Relaxed structures: MgCl2 on BiOI

In the stack, the two sheets are strained by up to about 3% to share a cell.

The stack (Bi22Cl32I22Mg16O22), relaxed in r2SCAN+rVV10:
114
Lattice="12.8302 0 0 -3.9001 13.8885 0 0 0 26.5226" pbc="T T F"
I 4.487 0.64 7.024
I 0.633 1.902 7.023
I 9.61 3.163 7.023
I 5.756 4.427 7.024
I 1.903 5.689 7.024
I -1.951 6.951 7.024
I 7.026 8.214 7.023
I 3.172 9.476 7.024
I -0.683 10.739 7.024
I 8.294 12.002 7.024
I 4.44 13.265 7.024
Bi 10.904 0.638 8.868
Bi 7.052 1.899 8.868
Bi 3.197 3.162 8.867
Bi -0.659 4.425 8.867
Bi 8.317 5.688 8.867
Bi 4.463 6.951 8.866
Bi 0.611 8.214 8.867
Bi 9.588 9.477 8.868
Bi 5.734 10.739 8.868
Bi 1.879 12.002 8.868
Bi -1.975 13.264 8.868
O 0 0.007 10.068
O 6.413 0.007 10.087
O 2.56 1.271 10.086
O 8.975 1.271 10.069
O 5.121 2.532 10.069
O 11.538 2.532 10.088
O 1.269 3.795 10.069
O 7.684 3.794 10.087
O 3.83 5.056 10.086
O 10.246 5.056 10.068
O -0.024 6.318 10.085
O 6.393 6.319 10.067
O 2.538 7.581 10.066
O 8.954 7.581 10.084
O -1.317 8.845 10.066
O 5.1 8.845 10.084
O 1.247 10.108 10.084
O 7.659 10.108 10.068
O -2.609 11.371 10.085
O 3.806 11.371 10.069
O -0.047 12.633 10.069
O 6.366 12.633 10.085
Bi 4.491 0.639 11.288
Bi 0.637 1.902 11.288
Bi 9.612 3.164 11.287
Bi 5.757 4.426 11.286
Bi 1.902 5.687 11.285
Bi -1.953 6.95 11.284
Bi 7.023 8.215 11.285
Bi 3.17 9.479 11.286
Bi -0.683 10.741 11.287
Bi 8.295 12.001 11.288
Bi 4.444 13.263 11.289
I 10.895 0.632 13.13
I 7.038 1.898 13.132
I 3.188 3.161 13.137
I -0.656 4.424 13.137
I 8.33 5.687 13.128
I 4.476 6.954 13.117
I 0.616 8.223 13.115
I 9.586 9.486 13.121
I 5.73 10.746 13.133
I 1.878 12 13.137
I -1.977 13.258 13.134
Cl -0.635 11.16 16.748
Cl 8.74 12.029 16.748
Cl 2.293 0.754 16.764
Cl 11.673 1.621 16.766
Cl 8.228 2.487 16.767
Cl 4.772 3.353 16.763
Cl 1.314 4.222 16.759
Cl 10.688 5.092 16.765
Cl 7.231 5.959 16.775
Cl 3.777 6.82 16.784
Cl 0.33 7.687 16.787
Cl 9.715 8.55 16.778
Cl 6.272 9.42 16.765
Cl 2.818 10.291 16.753
Cl 5.291 12.9 16.753
Cl 1.84 13.772 16.756
Mg 0.312 0.152 18.148
Mg -2.611 10.568 18.15
Mg 6.768 11.435 18.149
Mg 3.315 12.304 18.146
Mg -0.137 13.173 18.146
Mg 9.694 1.019 18.153
Mg 6.242 1.887 18.151
Mg 2.79 2.756 18.153
Mg -0.661 3.624 18.152
Mg 8.718 4.492 18.156
Mg 5.263 5.359 18.16
Mg 1.808 6.228 18.163
Mg -1.644 7.096 18.163
Mg 7.738 7.964 18.16
Mg 4.291 8.831 18.155
Mg 0.84 9.7 18.152
Cl 7.712 0.447 19.53
Cl 4.261 1.318 19.533
Cl 0.809 2.184 19.533
Cl 10.19 3.054 19.536
Cl 6.737 3.919 19.535
Cl 3.282 4.788 19.536
Cl -0.17 5.655 19.538
Cl 9.208 6.525 19.542
Cl 5.76 7.396 19.54
Cl 2.309 8.27 19.539
Cl -1.141 9.137 19.537
Cl 8.24 10.005 19.535
Cl 4.786 10.866 19.529
Cl 1.334 11.737 19.526
Cl -2.116 12.602 19.527
Cl 7.262 13.468 19.53
